Relaxed structures from a DFT study of W(NtBu)2(NMe2)2 adsorbed on bare Ru(0001)

They can include metastable forms and reference structures, such as a clean host or a free molecule. Learned potentials proposed many of the starting structures, and made any amorphous part.

A slab (C12H30N4Ru100W), relaxed in r2SCAN+rVV10 with the first 50 atoms held:
147
Lattice="13.485 0 0 -6.7425 11.6784 0 0 0 30" pbc="T T F"
Ru 0 1.557 5
Ru 2.697 1.557 5
Ru 5.394 1.557 5
Ru 8.091 1.557 5
Ru 10.788 1.557 5
Ru -1.349 3.893 5
Ru 1.349 3.893 5
Ru 4.045 3.893 5
Ru 6.742 3.893 5
Ru 9.44 3.893 5
Ru -2.697 6.229 5
Ru 0 6.229 5
Ru 2.697 6.229 5
Ru 5.394 6.229 5
Ru 8.091 6.229 5
Ru -4.045 8.564 5
Ru -1.349 8.564 5
Ru 1.349 8.564 5
Ru 4.045 8.564 5
Ru 6.742 8.564 5
Ru -5.394 10.9 5
Ru -2.697 10.9 5
Ru 0 10.9 5
Ru 2.697 10.9 5
Ru 5.394 10.9 5
Ru 1.349 0.779 7.126
Ru 4.045 0.779 7.126
Ru 6.742 0.779 7.126
Ru 9.44 0.779 7.126
Ru 12.136 0.779 7.126
Ru 0 3.114 7.126
Ru 2.697 3.114 7.126
Ru 5.394 3.114 7.126
Ru 8.091 3.114 7.126
Ru 10.788 3.114 7.126
Ru -1.349 5.45 7.126
Ru 1.349 5.45 7.126
Ru 4.045 5.45 7.126
Ru 6.742 5.45 7.126
Ru 9.44 5.45 7.126
Ru -2.697 7.786 7.126
Ru 0 7.786 7.126
Ru 2.697 7.786 7.126
Ru 5.394 7.786 7.126
Ru 8.091 7.786 7.126
Ru -4.045 10.121 7.126
Ru -1.349 10.121 7.126
Ru 1.349 10.121 7.126
Ru 4.045 10.121 7.126
Ru 6.742 10.121 7.126
Ru 8.079 1.557 9.246
Ru 10.798 1.568 9.248
Ru -1.348 3.894 9.248
Ru 1.352 3.876 9.244
Ru 8.089 6.231 9.246
Ru 1.348 8.546 9.232
Ru -0.02 10.905 9.24
Ru 2.728 10.916 9.196
Ru -0.001 1.555 9.257
Ru 2.701 1.555 9.257
Ru 5.396 1.552 9.256
Ru 4.044 3.899 9.254
Ru 6.744 3.891 9.251
Ru 9.436 3.894 9.256
Ru -2.701 6.224 9.259
Ru -0.009 6.232 9.254
Ru 2.704 6.246 9.274
Ru 5.388 6.229 9.254
Ru -4.052 8.559 9.259
Ru -1.346 8.567 9.277
Ru 4.037 8.56 9.255
Ru 6.741 8.561 9.255
Ru -5.403 10.899 9.251
Ru -2.693 10.902 9.251
Ru 5.403 10.895 9.254
Ru 1.387 10.172 11.239
Ru 1.338 0.786 11.296
Ru 4.036 0.793 11.296
Ru 9.47 0.788 11.276
Ru 12.142 0.776 11.305
Ru -0.011 3.079 11.293
Ru 2.716 3.074 11.294
Ru 5.377 3.137 11.299
Ru 8.081 3.132 11.295
Ru 10.815 3.127 11.297
Ru -1.38 5.444 11.285
Ru 1.352 5.408 11.3
Ru 4.085 5.437 11.304
Ru 9.43 5.426 11.301
Ru 6.741 5.454 11.308
Ru -2.718 7.743 11.318
Ru 5.4 7.783 11.305
Ru 8.05 7.767 11.299
Ru -4.078 10.133 11.304
Ru 4.068 10.121 11.299
Ru 6.724 10.118 11.302
Ru 6.758 0.792 11.4
Ru 0.047 7.732 11.404
Ru 2.623 7.833 11.416
Ru -1.401 10.095 11.414
H 1.863 5.122 13.137
N 1.209 7.944 13.202
H -3.296 7.85 13.329
H -4.183 9.9 13.326
N 7.049 0.59 13.518
H 9.15 0.945 13.453
H 0.068 5.461 13.533
N -1.261 9.86 13.459
W 0.635 9.928 13.452
H 8.137 2.417 13.646
H 3.731 9.721 13.725
H 3.591 6.785 13.765
C 8.227 1.345 13.915
C 1.105 5.533 13.872
H 4.999 0.655 13.981
H 5.811 2.228 14.059
H -1.745 7.383 14.096
H -3.462 11.338 14.13
C -2.639 7.988 14.22
C -3.612 10.263 14.21
C 5.923 1.153 14.266
C 1.483 6.945 14.29
C -2.316 9.475 14.409
H 3.846 11.3 14.534
C 3.456 10.277 14.63
H 1.232 4.819 14.691
C 2.971 6.948 14.655
N 2.018 10.272 14.832
H 8.39 1.305 15
H -3.238 7.592 15.046
H -4.3 10.067 15.038
H 3.261 7.894 15.104
H 6.079 1.035 15.35
H 3.18 6.148 15.371
H -0.377 7.172 15.413
H 3.973 9.805 15.478
C 0.697 7.248 15.57
C -1.846 9.737 15.846
H 0.941 8.241 15.941
H -1.7 10.807 16.005
H -0.916 9.216 16.062
C 1.69 10.688 16.181
H 0.97 6.527 16.344
H 0.622 10.885 16.289
H 2.234 11.599 16.46
H -2.598 9.389 16.557
H 1.97 9.915 16.913

A slab (C12H30N4Ru100W), relaxed in r2SCAN+rVV10 with the first 50 atoms held:
147
Lattice="13.485 0 0 -6.7425 11.6784 0 0 0 30" pbc="T T F"
Ru 0 1.557 5
Ru 2.697 1.557 5
Ru 5.394 1.557 5
Ru 8.091 1.557 5
Ru 10.788 1.557 5
Ru -1.349 3.893 5
Ru 1.349 3.893 5
Ru 4.045 3.893 5
Ru 6.742 3.893 5
Ru 9.44 3.893 5
Ru -2.697 6.229 5
Ru 0 6.229 5
Ru 2.697 6.229 5
Ru 5.394 6.229 5
Ru 8.091 6.229 5
Ru -4.045 8.564 5
Ru -1.349 8.564 5
Ru 1.349 8.564 5
Ru 4.045 8.564 5
Ru 6.742 8.564 5
Ru -5.394 10.9 5
Ru -2.697 10.9 5
Ru 0 10.9 5
Ru 2.697 10.9 5
Ru 5.394 10.9 5
Ru 1.349 0.779 7.126
Ru 4.045 0.779 7.126
Ru 6.742 0.779 7.126
Ru 9.44 0.779 7.126
Ru 12.136 0.779 7.126
Ru 0 3.114 7.126
Ru 2.697 3.114 7.126
Ru 5.394 3.114 7.126
Ru 8.091 3.114 7.126
Ru 10.788 3.114 7.126
Ru -1.349 5.45 7.126
Ru 1.349 5.45 7.126
Ru 4.045 5.45 7.126
Ru 6.742 5.45 7.126
Ru 9.44 5.45 7.126
Ru -2.697 7.786 7.126
Ru 0 7.786 7.126
Ru 2.697 7.786 7.126
Ru 5.394 7.786 7.126
Ru 8.091 7.786 7.126
Ru -4.045 10.121 7.126
Ru -1.349 10.121 7.126
Ru 1.349 10.121 7.126
Ru 4.045 10.121 7.126
Ru 6.742 10.121 7.126
Ru 1.342 3.88 9.247
Ru 4.046 3.892 9.246
Ru 6.74 3.893 9.249
Ru 9.439 3.894 9.248
Ru 0 6.232 9.241
Ru 2.699 6.235 9.248
Ru 5.395 6.231 9.247
Ru 8.093 6.229 9.247
Ru -1.35 8.567 9.247
Ru 1.346 8.565 9.246
Ru 4.043 8.561 9.248
Ru 6.744 8.563 9.249
Ru -0.005 10.903 9.239
Ru 2.696 10.898 9.24
Ru 5.399 10.915 9.244
Ru -0.002 1.558 9.287
Ru 2.675 1.553 9.282
Ru 5.401 1.561 9.253
Ru 8.082 1.555 9.259
Ru 10.801 1.567 9.26
Ru -1.351 3.881 9.257
Ru -2.701 6.238 9.255
Ru -4.045 8.564 9.257
Ru -5.4 10.921 9.276
Ru -2.699 10.897 9.251
Ru 4.074 0.781 11.319
Ru 6.758 0.781 11.298
Ru 9.4 0.78 11.291
Ru 5.412 3.136 11.294
Ru 8.093 3.121 11.3
Ru 10.749 3.132 11.297
Ru 2.733 3.151 11.285
Ru 6.744 5.449 11.302
Ru 9.431 5.447 11.298
Ru -1.372 5.488 11.293
Ru 1.381 5.487 11.271
Ru 4.059 5.454 11.293
Ru -2.702 7.795 11.305
Ru 0.004 7.803 11.298
Ru 2.696 7.79 11.302
Ru 5.398 7.771 11.291
Ru 8.091 7.773 11.299
Ru -4.045 10.078 11.302
Ru -1.325 10.093 11.292
Ru 1.336 10.114 11.298
Ru 4.024 10.081 11.268
Ru 6.744 10.078 11.287
Ru 12.058 0.725 11.436
Ru 0 3.221 11.427
Ru 1.399 0.755 11.468
H 4.196 0.044 13.124
N 11.796 0.322 13.52
N 0.134 3.7 13.511
H -0.917 5.55 13.513
H 9.683 0.159 13.593
N 1.49 0.827 13.629
H -4.268 10.002 13.606
H 6.308 10.281 13.621
H 3.962 1.782 13.733
H 2.252 3.626 13.697
H 1.557 5.267 13.707
H 4.559 9.943 13.728
W -0.143 1.671 13.808
H 10.322 1.791 13.924
H -1.921 4.108 13.862
C 3.917 0.72 13.982
C 1.402 4.224 14.038
C -0.94 4.557 14.02
C 5.354 10.651 14.02
C 10.502 0.727 14.078
C 2.549 0.31 14.519
C -4.296 10.468 14.605
H 4.713 0.507 14.701
H 1.383 4.217 15.137
H -0.794 4.749 15.09
H -5.234 10.165 15.074
H 5.422 10.661 15.116
H 10.47 0.503 15.151
H -3.461 10.056 15.177
N -0.51 1.871 15.54
C 2.428 0.894 15.926
H 2.506 1.982 15.902
H 1.473 0.626 16.37
H 10.416 2.27 16.402
H 11.272 3.814 16.451
H 3.233 0.5 16.55
C -0.949 2.094 16.895
C 11.19 2.834 16.921
H 11.596 0.145 17.124
H 0.212 3.911 17.16
H 13.3 0.174 17.597
C 12.37 0.743 17.608
C 0.086 2.943 17.648
H 1.054 2.446 17.686
H 10.871 2.979 17.956
H 12.077 0.902 18.648
H -0.253 3.119 18.67

A slab (C12H30N4Ru100W), relaxed in r2SCAN+rVV10 with the first 50 atoms held:
147
Lattice="13.485 0 0 -6.7425 11.6784 0 0 0 30" pbc="T T F"
Ru 0 1.557 5
Ru 2.697 1.557 5
Ru 5.394 1.557 5
Ru 8.091 1.557 5
Ru 10.788 1.557 5
Ru -1.349 3.893 5
Ru 1.349 3.893 5
Ru 4.045 3.893 5
Ru 6.742 3.893 5
Ru 9.44 3.893 5
Ru -2.697 6.229 5
Ru 0 6.229 5
Ru 2.697 6.229 5
Ru 5.394 6.229 5
Ru 8.091 6.229 5
Ru -4.045 8.564 5
Ru -1.349 8.564 5
Ru 1.349 8.564 5
Ru 4.045 8.564 5
Ru 6.742 8.564 5
Ru -5.394 10.9 5
Ru -2.697 10.9 5
Ru 0 10.9 5
Ru 2.697 10.9 5
Ru 5.394 10.9 5
Ru 1.349 0.779 7.126
Ru 4.045 0.779 7.126
Ru 6.742 0.779 7.126
Ru 9.44 0.779 7.126
Ru 12.136 0.779 7.126
Ru 0 3.114 7.126
Ru 2.697 3.114 7.126
Ru 5.394 3.114 7.126
Ru 8.091 3.114 7.126
Ru 10.788 3.114 7.126
Ru -1.349 5.45 7.126
Ru 1.349 5.45 7.126
Ru 4.045 5.45 7.126
Ru 6.742 5.45 7.126
Ru 9.44 5.45 7.126
Ru -2.697 7.786 7.126
Ru 0 7.786 7.126
Ru 2.697 7.786 7.126
Ru 5.394 7.786 7.126
Ru 8.091 7.786 7.126
Ru -4.045 10.121 7.126
Ru -1.349 10.121 7.126
Ru 1.349 10.121 7.126
Ru 4.045 10.121 7.126
Ru 6.742 10.121 7.126
Ru 1.347 3.893 9.246
Ru 6.743 3.883 9.217
Ru 2.686 6.228 9.246
Ru 5.402 6.233 9.239
Ru -4.042 8.56 9.249
Ru -1.348 8.563 9.249
Ru -2.689 10.911 9.246
Ru 8.095 1.544 9.254
Ru 0.001 1.558 9.251
Ru 2.695 1.56 9.25
Ru 5.393 1.553 9.252
Ru 10.789 1.558 9.253
Ru -1.353 3.892 9.25
Ru 4.045 3.882 9.255
Ru 9.442 3.903 9.252
Ru -2.708 6.232 9.262
Ru 0.001 6.224 9.256
Ru 8.087 6.243 9.263
Ru 1.35 8.562 9.253
Ru 4.048 8.563 9.251
Ru 6.743 8.558 9.278
Ru -5.396 10.901 9.258
Ru -0.001 10.898 9.252
Ru 2.702 10.903 9.257
Ru 5.395 10.901 9.257
Ru 1.343 0.799 11.297
Ru 4.059 0.807 11.302
Ru 6.739 0.771 11.302
Ru 9.448 0.751 11.299
Ru 12.132 0.789 11.309
Ru 0.005 3.109 11.308
Ru 2.687 3.096 11.302
Ru 5.395 3.098 11.296
Ru 8.077 3.097 11.293
Ru 10.814 3.105 11.292
Ru 1.319 5.445 11.301
Ru 4.034 5.423 11.298
Ru 6.73 5.409 11.297
Ru -1.328 5.452 11.298
Ru -2.662 7.777 11.288
Ru 0 7.783 11.303
Ru 2.653 7.802 11.284
Ru -1.311 10.131 11.286
Ru 1.348 10.12 11.304
Ru 4.038 10.136 11.302
Ru -4.011 10.159 11.295
Ru 6.72 10.162 11.301
Ru 9.431 5.428 11.388
Ru 5.357 7.743 11.377
Ru 8.116 7.896 11.431
H 4.416 5.309 13.252
H -3.615 10.361 13.277
H 8.102 3.383 13.397
N 9.171 5.236 13.501
N 5.272 7.275 13.47
H 3.23 6.677 13.609
N 8.119 8.046 13.591
H 9.893 3.238 13.665
W 7.289 6.387 13.652
H -6.13 10.627 13.682
C 4.244 6.288 13.782
H -2.812 8.812 13.752
C 8.993 3.838 13.884
H -2.267 5.139 14.04
H -2.962 6.769 14.023
H 5.573 9.293 13.964
C -3.502 9.591 14.08
H 3.912 8.737 14.165
C -3.165 5.73 14.272
C 4.967 8.456 14.288
C -4.856 9.064 14.539
C -5.789 10.276 14.666
H 4.309 5.97 14.83
H -3.018 10.16 14.88
H 8.782 3.753 14.958
H -5.239 11.104 15.119
H 10.116 5.645 15.348
N 6.923 5.724 15.261
H 6.833 10.06 15.291
H 5.157 8.248 15.35
H 6.633 3.086 15.728
H 5.042 3.846 15.688
C -4.701 8.452 15.936
H -3.94 7.674 15.951
C 5.954 3.74 16.278
H 7.838 8.016 16.258
C 6.602 5.109 16.522
H -4.414 9.234 16.642
H 4.688 6.131 16.791
H 8.588 4.271 16.877
H 5.702 3.261 17.227
C 5.638 6.008 17.312
C 7.88 4.944 17.36
H 8.367 5.91 17.506
H 6.075 6.996 17.467
H 7.632 4.528 18.339
H 5.433 5.565 18.289

A slab (C12H30N4Ru100W), relaxed in r2SCAN+rVV10 with the first 50 atoms held:
147
Lattice="13.485 0 0 -6.7425 11.6784 0 0 0 30" pbc="T T F"
Ru 0 1.557 5
Ru 2.697 1.557 5
Ru 5.394 1.557 5
Ru 8.091 1.557 5
Ru 10.788 1.557 5
Ru -1.349 3.893 5
Ru 1.349 3.893 5
Ru 4.045 3.893 5
Ru 6.742 3.893 5
Ru 9.44 3.893 5
Ru -2.697 6.229 5
Ru 0 6.229 5
Ru 2.697 6.229 5
Ru 5.394 6.229 5
Ru 8.091 6.229 5
Ru -4.045 8.564 5
Ru -1.349 8.564 5
Ru 1.349 8.564 5
Ru 4.045 8.564 5
Ru 6.742 8.564 5
Ru -5.394 10.9 5
Ru -2.697 10.9 5
Ru 0 10.9 5
Ru 2.697 10.9 5
Ru 5.394 10.9 5
Ru 1.349 0.779 7.126
Ru 4.045 0.779 7.126
Ru 6.742 0.779 7.126
Ru 9.44 0.779 7.126
Ru 12.136 0.779 7.126
Ru 0 3.114 7.126
Ru 2.697 3.114 7.126
Ru 5.394 3.114 7.126
Ru 8.091 3.114 7.126
Ru 10.788 3.114 7.126
Ru -1.349 5.45 7.126
Ru 1.349 5.45 7.126
Ru 4.045 5.45 7.126
Ru 6.742 5.45 7.126
Ru 9.44 5.45 7.126
Ru -2.697 7.786 7.126
Ru 0 7.786 7.126
Ru 2.697 7.786 7.126
Ru 5.394 7.786 7.126
Ru 8.091 7.786 7.126
Ru -4.045 10.121 7.126
Ru -1.349 10.121 7.126
Ru 1.349 10.121 7.126
Ru 4.045 10.121 7.126
Ru 6.742 10.121 7.126
Ru 8.091 1.565 9.249
Ru -1.348 3.889 9.242
Ru 9.438 3.892 9.248
Ru -2.699 6.227 9.245
Ru -0.005 6.23 9.247
Ru 8.092 6.228 9.25
Ru -4.038 8.568 9.246
Ru -5.391 10.901 9.248
Ru 0.005 10.895 9.243
Ru 2.686 10.898 9.226
Ru 5.399 10.896 9.233
Ru 0 1.562 9.251
Ru 2.698 1.562 9.255
Ru 5.394 1.563 9.261
Ru 10.79 1.557 9.253
Ru 1.344 3.884 9.252
Ru 4.047 3.897 9.258
Ru 6.745 3.892 9.252
Ru 2.706 6.243 9.275
Ru 5.386 6.247 9.28
Ru -1.35 8.564 9.258
Ru 1.362 8.571 9.266
Ru 4.037 8.558 9.251
Ru 6.731 8.558 9.273
Ru -2.702 10.9 9.261
Ru 1.346 0.776 11.305
Ru 4.019 0.797 11.3
Ru 6.73 0.817 11.302
Ru 9.483 0.799 11.284
Ru 12.139 0.774 11.301
Ru -0.014 3.082 11.298
Ru 2.704 3.092 11.297
Ru 5.389 3.118 11.3
Ru 8.103 3.122 11.297
Ru 10.789 3.108 11.306
Ru -1.383 5.449 11.287
Ru 1.323 5.414 11.305
Ru 4.051 5.407 11.31
Ru 6.761 5.406 11.313
Ru 9.467 5.432 11.29
Ru -2.683 7.774 11.295
Ru -0.038 7.763 11.279
Ru 8.14 7.799 11.304
Ru -4.038 10.139 11.293
Ru -1.393 10.118 11.302
Ru 4.043 10.155 11.303
Ru 6.753 10.159 11.295
Ru 2.616 7.742 11.446
Ru 1.321 10.158 11.386
Ru 5.505 7.756 11.457
H 6.938 0.679 13.312
H 1.266 5.048 13.257
H 8.552 7.747 13.326
H 7.395 5.692 13.387
N 1.068 10.384 13.414
N 2.655 7.612 13.535
N 5.712 7.928 13.51
W 4.071 8.838 13.463
H -1.053 10.092 13.465
H 8.738 0.584 13.595
H 3.68 5.108 13.683
H 0.215 6.477 13.71
H -0.034 8.636 13.745
C 7.787 0.072 13.807
C -0.085 9.714 13.927
C 1.017 5.815 14.04
C 8.042 8.134 14.239
H 7.939 9.216 14.158
H 6.117 10.845 14.19
H 5.992 5.361 14.438
C 6.913 5.931 14.356
C 2.267 6.555 14.488
C 6.703 7.441 14.479
H 11.76 0.474 14.626
C 3.384 5.53 14.657
H 0.627 5.183 14.842
H 7.552 0.204 14.875
N 4.212 10.217 14.852
C 5.338 11.137 14.898
H 8.752 7.897 15.037
H -0.22 9.888 15.009
H 7.619 5.579 15.113
H 4.257 5.989 15.111
H 3.056 4.695 15.282
H 2.316 9.985 15.721
C 1.985 7.21 15.846
H 1.158 7.918 15.77
C 6.251 7.787 15.906
C 3.24 10.535 15.88
H 5.77 11.169 15.909
H 3.012 11.608 15.871
H 6.189 8.867 16.036
H 5.272 7.362 16.131
H 2.869 7.746 16.198
H 1.728 6.45 16.587
H 6.969 7.389 16.625
H 3.638 10.29 16.875

The free adsorbate (C12H30N4W), relaxed in r2SCAN+rVV10:
47
C12H30N4W
W 0.346 0.673 0.035
C 0.569 -2.674 -1.833
C 1.54 -2.152 -0.77
C 2.972 -2.173 -1.319
C 1.453 -3.018 0.492
N 1.203 -0.797 -0.434
H -0.45 -2.664 -1.447
H 0.827 -3.696 -2.121
H 0.607 -2.04 -2.721
H 3.669 -1.785 -0.575
H 3.271 -3.191 -1.579
H 3.042 -1.551 -2.213
H 0.438 -2.999 0.89
H 2.129 -2.636 1.259
H 1.725 -4.052 0.27
C -2.965 -0.014 2.108
C -2.693 -0.008 0.599
C -2.783 -1.433 0.047
C -3.712 0.891 -0.111
N -1.381 0.529 0.374
H -2.228 -0.635 2.62
H -2.9 0.999 2.509
H -3.963 -0.407 2.318
H -2.584 -1.432 -1.026
H -2.043 -2.07 0.533
H -3.776 -1.854 0.219
H -3.651 1.91 0.275
H -4.727 0.52 0.045
H -3.511 0.915 -1.183
C 0.534 2.16 2.654
N 1.202 1.31 1.686
C 2.555 0.992 2.098
H 1.057 3.12 2.764
H -0.491 2.361 2.346
H 0.511 1.68 3.643
H 3.168 1.9 2.178
H 3.025 0.321 1.381
H 2.556 0.506 3.084
C -0.469 2.941 -1.817
N 0.523 1.951 -1.447
C 1.672 1.984 -2.333
H -1.338 2.873 -1.165
H -0.799 2.792 -2.855
H -0.058 3.958 -1.747
H 2.392 1.216 -2.057
H 2.174 2.96 -2.292
H 1.365 1.814 -3.375

A slab (C12H30N4Ru100W), relaxed in rev-vdW-DF2 with the first 50 atoms held:
147
Lattice="13.5565 0 0 -6.7782 11.7403 0 0 0 30.159" pbc="T T F"
Ru 0 1.565 5.027
Ru 2.711 1.565 5.027
Ru 5.423 1.565 5.027
Ru 8.134 1.565 5.027
Ru 10.845 1.565 5.027
Ru -1.356 3.914 5.027
Ru 1.356 3.914 5.027
Ru 4.066 3.914 5.027
Ru 6.778 3.914 5.027
Ru 9.49 3.914 5.027
Ru -2.711 6.262 5.027
Ru 0 6.262 5.027
Ru 2.711 6.262 5.027
Ru 5.423 6.262 5.027
Ru 8.134 6.262 5.027
Ru -4.066 8.609 5.027
Ru -1.356 8.609 5.027
Ru 1.356 8.609 5.027
Ru 4.066 8.609 5.027
Ru 6.778 8.609 5.027
Ru -5.423 10.958 5.027
Ru -2.711 10.958 5.027
Ru 0 10.958 5.027
Ru 2.711 10.958 5.027
Ru 5.423 10.958 5.027
Ru 1.356 0.783 7.164
Ru 4.066 0.783 7.164
Ru 6.778 0.783 7.164
Ru 9.49 0.783 7.164
Ru 12.2 0.783 7.164
Ru 0 3.131 7.164
Ru 2.711 3.131 7.164
Ru 5.423 3.131 7.164
Ru 8.134 3.131 7.164
Ru 10.845 3.131 7.164
Ru -1.356 5.479 7.164
Ru 1.356 5.479 7.164
Ru 4.066 5.479 7.164
Ru 6.778 5.479 7.164
Ru 9.49 5.479 7.164
Ru -2.711 7.827 7.164
Ru 0 7.827 7.164
Ru 2.711 7.827 7.164
Ru 5.423 7.827 7.164
Ru 8.134 7.827 7.164
Ru -4.066 10.175 7.164
Ru -1.356 10.175 7.164
Ru 1.356 10.175 7.164
Ru 4.066 10.175 7.164
Ru 6.778 10.175 7.164
Ru 2.74 10.974 9.244
Ru -0.001 1.564 9.302
Ru 2.716 1.563 9.304
Ru 5.426 1.559 9.305
Ru 8.121 1.564 9.297
Ru 10.853 1.577 9.296
Ru -1.355 3.916 9.294
Ru 1.358 3.897 9.292
Ru 4.065 3.92 9.301
Ru 6.779 3.912 9.297
Ru 9.485 3.914 9.303
Ru -2.715 6.258 9.306
Ru -0.01 6.268 9.306
Ru 2.717 6.28 9.323
Ru 5.416 6.262 9.3
Ru 8.13 6.264 9.293
Ru -4.074 8.605 9.306
Ru -1.353 8.614 9.328
Ru 1.354 8.593 9.283
Ru 4.058 8.605 9.302
Ru 6.776 8.606 9.302
Ru -5.431 10.957 9.298
Ru -2.706 10.959 9.301
Ru -0.021 10.962 9.292
Ru 5.43 10.952 9.3
Ru 9.522 0.791 11.336
Ru -1.39 5.473 11.348
Ru 1.393 10.227 11.303
Ru 1.346 0.788 11.357
Ru 4.055 0.796 11.357
Ru 12.202 0.78 11.364
Ru -0.012 3.097 11.353
Ru 2.729 3.092 11.354
Ru 10.868 3.142 11.358
Ru 5.407 3.153 11.359
Ru 8.123 3.15 11.356
Ru 1.359 5.438 11.36
Ru 4.106 5.466 11.365
Ru 6.775 5.482 11.368
Ru 9.479 5.456 11.361
Ru -2.736 7.785 11.376
Ru 5.425 7.826 11.365
Ru 8.095 7.81 11.359
Ru -4.103 10.186 11.36
Ru 4.085 10.177 11.357
Ru 6.761 10.171 11.363
Ru 6.794 0.796 11.467
Ru 0.045 7.777 11.472
Ru 2.636 7.879 11.479
Ru -1.414 10.146 11.49
H 1.909 5.159 13.188
N 1.227 7.989 13.269
H -3.306 7.896 13.409
H -4.181 10.006 13.417
N -1.278 9.902 13.543
W 0.626 9.985 13.533
N 7.059 0.593 13.596
H 9.166 0.968 13.566
H 0.093 5.488 13.591
H 8.132 2.436 13.748
H 3.627 6.837 13.827
H 3.729 9.828 13.796
C 1.139 5.566 13.93
H 4.987 0.644 14.01
C 8.229 1.359 14.022
H 5.801 2.227 14.138
H -1.769 7.409 14.216
C 5.91 1.141 14.33
C -2.665 8.031 14.321
C -3.626 10.316 14.339
H -3.476 11.401 14.315
C 1.508 6.981 14.358
C -2.329 9.518 14.513
H 1.272 4.839 14.749
C 3.002 6.992 14.725
C 3.449 10.35 14.728
H 3.836 11.386 14.668
N 2.006 10.334 14.93
H 8.366 1.317 15.12
H -3.287 7.642 15.144
H 3.291 7.942 15.184
H -4.329 10.073 15.153
H 6.042 1.002 15.423
H 3.218 6.182 15.441
H -0.365 7.179 15.482
C 0.715 7.268 15.643
H 3.973 9.85 15.566
H 0.949 8.266 16.029
C -1.839 9.765 15.953
H -1.682 10.839 16.124
H -0.907 9.228 16.16
C 1.678 10.735 16.289
H 0.996 6.537 16.417
H 0.601 10.916 16.408
H 2.215 11.659 16.573
H -2.595 9.415 16.671
H 1.978 9.954 17.017

A slab (C12H30N4Ru100W), relaxed in vdW-DF2 with the first 50 atoms held:
147
Lattice="13.9732 0 0 -6.9866 12.1011 0 0 0 31.086" pbc="T T F"
Ru 0 1.613 5.181
Ru 2.795 1.613 5.181
Ru 5.589 1.613 5.181
Ru 8.384 1.613 5.181
Ru 11.178 1.613 5.181
Ru -1.398 4.034 5.181
Ru 1.398 4.034 5.181
Ru 4.191 4.034 5.181
Ru 6.986 4.034 5.181
Ru 9.782 4.034 5.181
Ru -2.795 6.455 5.181
Ru 0 6.455 5.181
Ru 2.795 6.455 5.181
Ru 5.589 6.455 5.181
Ru 8.384 6.455 5.181
Ru -4.191 8.874 5.181
Ru -1.398 8.874 5.181
Ru 1.398 8.874 5.181
Ru 4.191 8.874 5.181
Ru 6.986 8.874 5.181
Ru -5.589 11.295 5.181
Ru -2.795 11.295 5.181
Ru 0 11.295 5.181
Ru 2.795 11.295 5.181
Ru 5.589 11.295 5.181
Ru 1.398 0.807 7.384
Ru 4.191 0.807 7.384
Ru 6.986 0.807 7.384
Ru 9.782 0.807 7.384
Ru 12.575 0.807 7.384
Ru 0 3.227 7.384
Ru 2.795 3.227 7.384
Ru 5.589 3.227 7.384
Ru 8.384 3.227 7.384
Ru 11.178 3.227 7.384
Ru -1.398 5.647 7.384
Ru 1.398 5.647 7.384
Ru 4.191 5.647 7.384
Ru 6.986 5.647 7.384
Ru 9.782 5.647 7.384
Ru -2.795 8.068 7.384
Ru 0 8.068 7.384
Ru 2.795 8.068 7.384
Ru 5.589 8.068 7.384
Ru 8.384 8.068 7.384
Ru -4.191 10.487 7.384
Ru -1.398 10.487 7.384
Ru 1.398 10.487 7.384
Ru 4.191 10.487 7.384
Ru 6.986 10.487 7.384
Ru 2.787 11.302 9.547
Ru 0 1.614 9.583
Ru 2.793 1.617 9.581
Ru 5.608 1.596 9.6
Ru 8.366 1.599 9.597
Ru 11.18 1.619 9.581
Ru -1.407 4.03 9.584
Ru 1.397 4.03 9.578
Ru 4.188 4.039 9.577
Ru 6.984 4.04 9.569
Ru 9.782 4.041 9.582
Ru -2.791 6.463 9.591
Ru -0.004 6.455 9.576
Ru 2.791 6.458 9.575
Ru 5.59 6.457 9.577
Ru 8.381 6.46 9.576
Ru -4.192 8.873 9.589
Ru -1.38 8.887 9.634
Ru 1.371 8.871 9.599
Ru 4.188 8.878 9.583
Ru 6.982 8.875 9.579
Ru -5.608 11.298 9.58
Ru -2.786 11.299 9.587
Ru -0.021 11.304 9.593
Ru 5.59 11.293 9.582
Ru 1.386 0.827 11.696
Ru 4.171 0.831 11.691
Ru 9.808 0.771 11.686
Ru 12.563 0.81 11.71
Ru -0.001 3.198 11.696
Ru 2.797 3.219 11.7
Ru 11.184 3.229 11.7
Ru 5.558 3.272 11.68
Ru 8.395 3.283 11.675
Ru -1.427 5.626 11.695
Ru 1.432 5.61 11.683
Ru 4.212 5.648 11.697
Ru 9.772 5.648 11.706
Ru 6.989 5.663 11.706
Ru -2.83 8.049 11.707
Ru 2.843 8.09 11.698
Ru 5.58 8.062 11.71
Ru 8.378 8.058 11.701
Ru -4.244 10.494 11.687
Ru 1.368 10.475 11.743
Ru 4.185 10.49 11.699
Ru 6.957 10.487 11.707
Ru -1.479 10.511 11.898
Ru 7.021 0.908 11.977
Ru 0.053 7.968 11.953
H -4.366 10.707 13.919
N 7.115 1.302 13.967
H -0.659 5.245 14.036
H 1.875 5.543 14.03
W 0.266 9.766 14.047
N 0.321 7.869 14.129
H -3.355 8.354 14.183
N -1.501 10.4 14.21
H 9.211 1.225 14.292
H 8.538 2.869 14.308
H 5.04 1.24 14.362
C 8.342 1.817 14.593
H 5.778 2.83 14.636
H 3.163 9.178 14.629
H 3.391 0.004 14.696
C 5.935 1.741 14.725
C -3.862 11.058 14.832
C -0.699 5.739 15.013
C 1.803 6.058 14.996
H -1.683 6.193 15.125
H 2.635 6.761 15.061
C 0.442 6.775 15.153
C -3.092 8.699 15.19
C -2.642 10.178 15.172
H 3.677 10.73 15.299
C 2.986 9.887 15.437
N 1.584 10.362 15.435
H -2.307 8.055 15.576
H -4.61 10.987 15.627
H 8.258 1.796 15.686
H 6.06 1.515 15.794
H -0.591 4.955 15.769
H 1.921 5.293 15.769
H -3.981 8.579 15.817
H 3.223 9.399 16.393
H 0.371 11.718 16.522
C 0.389 7.376 16.588
C -2.168 10.574 16.6
C 1.333 11.221 16.605
H -1.911 11.634 16.642
H 2.115 11.983 16.695
H -0.55 7.9 16.768
H 1.212 8.07 16.755
H -1.3 9.99 16.905
H 0.468 6.568 17.319
H -2.97 10.389 17.319
H 1.342 10.624 17.529
